Relaxed structures: Pnma GdAlO3(100) on Fm-3m HfO2(110)

1 cell of GdAlO3(100) on 2 of HfO2(110), with [001] along [001]; the film is strained by −3.4% and −3.8% in the plane and +3.4% along its normal. The learned potential PET-MAD placed the film on the substrate, for up to three pairs of terminations. DFT then relaxed up to 6 Å on each side of the interface, with the rest of the substrate held and the rest of the film rigid, and the same atoms of each slab alone.

The interface (14 Al, 14 Gd, 22 Hf and 86 O atoms), relaxed in r2SCAN+rVV10:
136
Lattice="0 5.0379 0 -7.1247 0 0 0 0 51.2" pbc="T T F"
O -5.343 1.212 6.535
O -1.781 1.212 6.535
O -5.343 3.824 6.532
O -1.781 3.824 6.532
Hf -7.124 5.034 6.79
Hf -3.561 5.034 6.79
Hf -5.342 2.517 8.187
Hf -1.779 2.517 8.187
O -7.124 1.262 8.36
O -3.561 1.262 8.36
O -7.123 3.763 8.358
O -3.56 3.763 8.358
O -5.343 1.262 10.139
O -1.78 1.262 10.139
O -5.343 3.783 10.139
O -1.781 3.783 10.139
Hf -3.563 0 10.211
Hf -0.001 0 10.211
O -3.562 1.26 11.925
O 0 1.26 11.925
Hf -5.343 2.519 11.925
Hf -1.781 2.519 11.925
O -3.562 3.779 11.925
O 0 3.779 11.925
Hf -3.562 0 13.706
Hf 0 0 13.706
O -5.343 1.26 13.706
O -1.781 1.26 13.706
O -5.343 3.779 13.706
O -1.781 3.779 13.706
O -3.562 1.26 15.487
O 0 1.26 15.487
Hf -5.343 2.519 15.487
Hf -1.781 2.519 15.487
O -3.562 3.779 15.487
O 0 3.779 15.487
Hf -3.562 0 17.268
Hf 0 0 17.268
O -5.343 1.26 17.268
O -1.781 1.26 17.268
O -5.343 3.779 17.268
O -1.781 3.779 17.268
O -3.562 1.26 19.05
O 0 1.26 19.05
Hf -5.343 2.519 19.05
Hf -1.781 2.519 19.05
O -3.562 3.779 19.05
O 0 3.779 19.05
Hf -3.56 0.016 20.79
Hf -0.002 0.016 20.79
O -1.781 1.451 20.833
O -5.343 3.98 20.762
O -5.344 1.435 20.893
O -1.781 3.955 20.879
O -7.075 3.565 22.59
O -3.612 3.565 22.59
O -3.464 1.078 22.659
O -0.099 1.077 22.66
Hf -5.343 2.399 22.774
Hf -1.781 2.478 22.753
Hf -7.043 4.883 24.25
Hf -3.643 4.884 24.25
O -1.78 3.911 24.315
O -5.343 1.181 24.421
O -5.343 3.738 24.404
O -1.784 1.36 24.717
O -6.979 4.952 26.387
O -3.709 4.952 26.387
Gd -1.782 0.981 26.845
O -5.344 3.055 27.27
O -1.782 3.623 27.385
Al -7.066 3.53 27.525
Al -3.622 3.53 27.524
Gd -5.344 0.892 27.632
O -3.295 1.937 28.464
O -0.268 1.937 28.465
O -6.856 4.458 29.055
O -3.832 4.459 29.054
Gd -1.782 3.333 29.779
O -5.345 1.289 30.006
Al -7.123 0.916 30.12
Al -3.565 0.916 30.119
O -1.781 0.543 30.23
Gd -5.343 3.497 30.489
O -3.275 2.399 31.259
O -0.286 2.399 31.262
O -6.835 4.914 31.747
O -3.856 4.917 31.743
Gd -1.785 0.986 32.55
O -5.334 3.019 32.766
Al -3.564 3.432 32.875
Al -0.002 3.432 32.874
O -1.794 3.846 32.983
Gd -5.343 0.842 33.197
O -3.243 1.932 34.01
O -0.3 1.952 34.005
O -6.806 4.451 34.467
O -3.863 4.471 34.47
Gd -1.781 3.359 35.281
O -5.357 1.326 35.495
Al -3.564 0.913 35.602
Al -0.002 0.912 35.602
O -1.771 0.5 35.71
Gd -5.347 3.506 35.926
O -3.265 2.392 36.736
O -0.323 2.414 36.738
O -6.828 4.913 37.2
O -3.885 4.933 37.196
Gd -1.785 0.986 38.008
O -5.334 3.019 38.224
Al -3.564 3.432 38.333
Al -0.002 3.432 38.332
O -1.794 3.846 38.44
Gd -5.343 0.842 38.654
O -3.254 1.921 39.433
O -0.312 1.924 39.428
O -6.821 4.452 39.929
O -3.875 4.453 39.932
Gd -1.786 3.365 40.684
O -5.347 1.324 40.946
Al -3.559 0.907 41.063
Al -0.01 0.907 41.062
O -1.784 0.499 41.184
Gd -5.347 3.553 41.412
O -3.285 2.434 42.106
O -0.284 2.434 42.105
O -6.832 4.907 42.676
O -3.862 4.907 42.676
Gd -1.785 0.934 43.531
Al -3.487 3.303 43.7
Al -0.082 3.303 43.699
O -5.347 3.299 43.904
O -1.784 3.845 44.021
Gd -5.348 0.941 44.14
O -3.436 1.778 44.698
O -0.135 1.778 44.7

The strained slab of Pnma GdAlO3(100) alone (14 Al, 14 Gd and 42 O atoms), relaxed in r2SCAN+rVV10:
70
Lattice="0 5.0379 0 -7.1247 0 0 0 0 32" pbc="T T F"
O -7.011 5.024 6.843
O -3.677 5.024 6.842
Gd -1.782 0.905 7.362
O -5.344 3.004 7.542
O -1.782 3.443 7.591
Al -7.054 3.522 7.853
Al -3.633 3.522 7.853
Gd -5.344 0.842 8.038
O -3.295 1.936 8.907
O -0.269 1.936 8.908
O -6.874 4.409 9.438
O -3.813 4.408 9.437
Gd -1.781 3.272 10.172
O -5.344 1.232 10.421
Al -7.121 0.873 10.52
Al -3.566 0.873 10.519
O -1.781 0.497 10.607
Gd -5.343 3.451 10.882
O -3.27 2.35 11.666
O -0.291 2.351 11.669
O -6.837 4.866 12.141
O -3.853 4.868 12.136
Gd -1.785 0.941 12.947
O -5.333 2.974 13.162
Al -3.564 3.388 13.271
Al -0.002 3.388 13.271
O -1.794 3.801 13.379
Gd -5.343 0.797 13.593
O -3.243 1.887 14.406
O -0.3 1.907 14.402
O -6.805 4.406 14.863
O -3.863 4.426 14.867
Gd -1.781 3.314 15.677
O -5.357 1.281 15.891
Al -3.564 0.869 15.999
Al -0.001 0.868 15.999
O -1.771 0.455 16.107
Gd -5.347 3.461 16.323
O -3.264 2.348 17.133
O -0.322 2.369 17.134
O -6.827 4.868 17.596
O -3.885 4.888 17.592
Gd -1.785 0.941 18.404
O -5.333 2.974 18.62
Al -3.564 3.388 18.729
Al -0.002 3.388 18.729
O -1.794 3.801 18.837
Gd -5.343 0.797 19.051
O -3.253 1.877 19.829
O -0.312 1.879 19.825
O -6.821 4.407 20.326
O -3.875 4.408 20.328
Gd -1.785 3.321 21.08
O -5.347 1.28 21.342
Al -3.558 0.862 21.46
Al -0.01 0.862 21.459
O -1.784 0.454 21.581
Gd -5.347 3.508 21.808
O -3.285 2.39 22.502
O -0.284 2.389 22.501
O -6.832 4.862 23.072
O -3.862 4.862 23.073
Gd -1.785 0.89 23.927
Al -3.486 3.258 24.096
Al -0.082 3.258 24.095
O -5.347 3.254 24.301
O -1.784 3.8 24.417
Gd -5.347 0.896 24.537
O -3.436 1.734 25.095
O -0.135 1.733 25.096
